Relaxed structures: F-43m AlP(110) on C2/c YNbO4(010)

4 cells of AlP(110) on 3 of YNbO4(010), with [1-10] along [102]; the film is strained by −0.3% and −4.7% in the plane and +1.9% along its normal. The learned potential PET-MAD placed the film on the substrate, for up to three pairs of terminations. DFT then relaxed up to 6 Å on each side of the interface, with the rest of the substrate held and the rest of the film rigid, and the same atoms of each slab alone.

The interface (40 Al, 24 Nb, 96 O, 40 P and 24 Y atoms), relaxed in r2SCAN+rVV10:
224
Lattice="5.4743 5.2699 0 -9.7445 5.2699 0 0 0 53.76" pbc="T T F"
O -4.921 4.184 6.538
O 0.152 4.184 6.538
O -6.953 6.367 6.536
O -1.88 6.367 6.536
O 3.193 6.367 6.536
O -4.519 9.454 6.538
Y -3.603 2.636 7.527
Y 1.469 2.636 7.527
Y -3.202 7.906 7.527
Nb -5.94 5.272 7.592
Nb -0.867 5.273 7.592
Nb 4.206 5.273 7.592
O -0.041 1.264 8.419
O -7.162 4.005 8.413
O -2.088 4.005 8.413
O 2.984 4.005 8.413
O -4.713 6.534 8.419
O 0.36 6.534 8.419
O -4.572 3.956 9.225
O 0.501 3.956 9.225
O -7.303 6.584 9.225
O -2.23 6.584 9.225
O 2.843 6.584 9.225
O -4.171 9.226 9.225
Nb -8.476 5.271 10
Nb -3.404 5.271 10
Nb 1.669 5.271 10
Y -1.066 2.635 10.248
Y -5.737 7.906 10.248
Y -0.665 7.906 10.248
O 0.061 0.844 11.124
O -7.269 4.426 11.122
O -2.196 4.426 11.122
O 2.877 4.426 11.122
O -4.61 6.114 11.124
O 0.463 6.114 11.124
O -2.41 1.791 12.008
O -4.798 3.478 12.008
O 0.274 3.479 12.008
O -7.081 7.061 12.008
O -2.008 7.061 12.008
O -4.397 8.749 12.008
Y -5.94 5.27 12.906
Y -0.867 5.27 12.906
Y 4.206 5.27 12.906
Nb -3.604 2.635 13.148
Nb 1.469 2.635 13.148
Nb -3.203 7.905 13.148
O 0.308 1.34 13.968
O -2.443 3.93 13.968
O 2.63 3.93 13.968
O -4.363 6.609 13.968
O 0.71 6.609 13.968
O -2.042 9.2 13.968
O -2.228 1.339 14.662
O -4.98 3.93 14.662
O 0.093 3.93 14.662
O -6.9 6.609 14.662
O -1.827 6.609 14.662
O -4.578 9.2 14.662
Nb -1.068 2.635 15.482
Nb -5.739 7.905 15.482
Nb -0.666 7.905 15.482
Y -8.476 5.27 15.723
Y -3.403 5.27 15.723
Y 1.67 5.27 15.723
O 0.127 1.791 16.622
O -2.262 3.478 16.622
O 2.811 3.479 16.622
O -4.545 7.061 16.622
O 0.528 7.061 16.622
O -1.861 8.749 16.622
O -4.745 4.426 17.472
O 0.327 4.426 17.472
O -7.134 6.114 17.472
O -2.061 6.114 17.472
O 3.012 6.114 17.472
O -4.344 9.696 17.472
Y -3.604 2.635 18.37
Y 1.469 2.635 18.37
Y -3.203 7.905 18.37
Nb -5.94 5.27 18.611
Nb -0.867 5.27 18.611
Nb 4.206 5.27 18.611
O -0.108 1.296 19.431
O -7.101 3.974 19.431
O -2.028 3.975 19.431
O 3.045 3.975 19.431
O -4.779 6.565 19.431
O 0.294 6.565 19.431
O -4.564 3.974 20.126
O 0.509 3.975 20.126
O -7.316 6.565 20.126
O -2.243 6.565 20.126
O 2.83 6.565 20.126
O -4.163 9.244 20.126
Nb -8.476 5.27 20.946
Nb -3.403 5.27 20.946
Nb 1.67 5.27 20.946
Y -1.068 2.635 21.187
Y -5.739 7.905 21.187
Y -0.666 7.905 21.187
O 0.074 0.844 22.085
O -7.282 4.426 22.085
O -2.209 4.426 22.085
O 2.864 4.426 22.085
O -4.598 6.114 22.085
O 0.475 6.114 22.085
O -2.412 1.734 22.897
O -4.8 3.493 22.889
O -2.007 7.075 22.904
O 0.279 3.436 22.995
O -4.444 8.777 23.04
O -7.056 7.089 23.107
Y -5.958 5.267 23.838
Y -0.834 5.254 23.795
Y 4.183 5.283 23.916
Nb -3.603 2.615 24.003
Nb -3.207 7.863 24.072
Nb 1.473 2.693 24.217
O -2.381 3.88 24.737
O -4.335 6.524 24.768
O 2.514 4.104 24.907
O 0.661 6.643 24.85
O -2.133 9.243 24.943
O 0.351 1.301 25.024
O -4.93 3.924 25.5
O -1.884 6.611 25.501
O -2.296 1.372 25.595
O 0.088 3.917 25.677
O -6.878 6.812 26.026
O -4.668 9.064 26.026
Nb -0.669 7.899 26.274
Y -3.353 5.209 26.354
Nb -1.136 2.65 26.467
Y 1.574 5.375 26.705
Y -8.485 5.311 26.816
Nb -5.718 7.918 27.081
O -2.343 3.611 27.359
O 0.191 6.922 27.455
O -4.463 6.471 27.644
O -1.612 8.878 27.581
O -0.168 1.541 27.722
O 2.805 3.842 27.916
P -0.104 4.314 29.195
P -6.879 6.07 29.343
P 2.562 6.751 29.284
P -4.12 8.756 29.353
Al -1.785 9.015 29.391
Al -0.672 2.053 29.455
Al -4.578 6.448 29.479
Al 2.174 4.49 29.589
Al -3.875 2.702 31.04
Al -1.095 5.4 31.034
P -3.44 5.079 31.05
P -0.738 7.753 31.087
P 0.035 1.17 31.492
Al -7.443 6.708 31.503
Al -4.686 9.446 31.496
P 2.83 3.676 31.61
P -3.153 1.891 33.198
P -0.419 4.535 33.19
Al -4.196 6.002 33.182
Al -1.47 8.637 33.207
Al -0.857 2.229 33.339
P -6.488 5.655 33.327
P -3.759 8.313 33.305
Al 1.876 4.858 33.351
P 0.054 1.141 35.235
Al -3.897 2.789 35.235
P 2.791 3.776 35.235
P -3.449 5.093 35.235
Al -1.16 5.424 35.235
Al -7.401 6.742 35.235
P -0.712 7.728 35.235
Al -4.664 9.377 35.235
P -3.066 1.799 37.203
Al -0.777 2.13 37.203
P -0.329 4.435 37.203
Al 1.96 4.765 37.203
P -6.57 5.752 37.203
Al -4.281 6.083 37.203
P -3.833 8.387 37.203
Al -1.543 8.718 37.203
P 0.054 1.141 39.171
Al -3.897 2.789 39.171
P 2.791 3.776 39.171
P -3.449 5.093 39.171
Al -1.16 5.424 39.171
Al -7.401 6.742 39.171
P -0.712 7.728 39.171
Al -4.664 9.377 39.171
P -3.066 1.799 41.139
Al -0.777 2.13 41.139
P -0.329 4.435 41.139
Al 1.96 4.765 41.139
P -6.57 5.752 41.139
Al -4.281 6.083 41.139
P -3.833 8.387 41.139
Al -1.543 8.718 41.139
P 0.039 1.163 43.125
Al -3.906 2.808 43.077
P 2.776 3.798 43.125
P -3.465 5.116 43.125
Al -1.169 5.443 43.077
Al -7.41 6.76 43.077
P -0.728 7.751 43.125
Al -4.673 9.395 43.077
P -3.072 1.796 45.039
P -0.335 4.431 45.039
P -6.576 5.748 45.039
P -3.839 8.383 45.039
Al -0.78 2.121 45.155
Al 1.957 4.756 45.155
Al -4.284 6.074 45.155
Al -1.547 8.709 45.155
Al -4.17 3.094 46.61
Al -1.433 5.729 46.61
Al -7.674 7.046 46.61
Al -4.937 9.681 46.61
P -0.061 1.265 47.237
P 2.676 3.9 47.237
P -3.565 5.217 47.237
P -0.828 7.852 47.237

The strained slab of F-43m AlP(110) alone (40 Al and 40 P atoms), relaxed in r2SCAN+rVV10:
80
Lattice="5.4743 5.2699 0 -9.7445 5.2699 0 0 0 32" pbc="T T F"
P -3.166 1.924 6.921
P -0.429 4.558 6.921
P -6.67 5.876 6.921
P -3.933 8.511 6.921
Al -1.023 2.423 7.544
Al 1.714 5.059 7.544
Al -4.527 6.376 7.544
Al -1.789 9.011 7.544
Al -3.877 2.771 9.011
Al -1.14 5.405 9.011
Al -7.381 6.723 9.011
Al -4.644 9.358 9.011
P 0.064 1.133 9.132
P 2.801 3.768 9.132
P -3.44 5.085 9.132
P -0.703 7.72 9.132
P -3.072 1.82 11.05
Al -0.768 2.141 11.101
P -0.335 4.455 11.05
Al 1.969 4.776 11.101
P -6.575 5.773 11.05
Al -4.272 6.094 11.101
P -3.838 8.408 11.05
Al -1.535 8.729 11.101
P 0.068 1.137 13.049
Al -3.884 2.786 13.049
P 2.805 3.772 13.049
P -3.436 5.09 13.049
Al -1.147 5.421 13.049
Al -7.388 6.738 13.049
P -0.699 7.725 13.049
Al -4.651 9.373 13.049
P -3.053 1.796 15.017
Al -0.764 2.127 15.017
P -0.316 4.431 15.017
Al 1.973 4.762 15.017
P -6.556 5.748 15.017
Al -4.267 6.079 15.017
P -3.819 8.383 15.017
Al -1.53 8.714 15.017
P 0.068 1.137 16.985
Al -3.884 2.786 16.985
P 2.805 3.772 16.985
P -3.436 5.09 16.985
Al -1.147 5.421 16.985
Al -7.388 6.738 16.985
P -0.699 7.725 16.985
Al -4.651 9.373 16.985
P -3.053 1.796 18.953
Al -0.764 2.127 18.953
P -0.316 4.431 18.953
Al 1.973 4.762 18.953
P -6.556 5.748 18.953
Al -4.267 6.079 18.953
P -3.819 8.383 18.953
Al -1.53 8.714 18.953
P 0.052 1.16 20.939
Al -3.893 2.804 20.89
P 2.789 3.795 20.939
P -3.452 5.112 20.939
Al -1.156 5.439 20.89
Al -7.396 6.756 20.89
P -0.714 7.747 20.939
Al -4.659 9.392 20.89
P -3.059 1.792 22.853
P -0.322 4.428 22.853
P -6.562 5.745 22.853
P -3.825 8.38 22.853
Al -0.767 2.118 22.968
Al 1.97 4.753 22.968
Al -4.27 6.07 22.968
Al -1.533 8.705 22.968
Al -4.157 3.09 24.424
Al -1.42 5.725 24.424
Al -7.661 7.043 24.424
Al -4.923 9.677 24.424
P -0.048 1.261 25.051
P 2.689 3.896 25.051
P -3.552 5.214 25.051
P -0.815 7.849 25.051
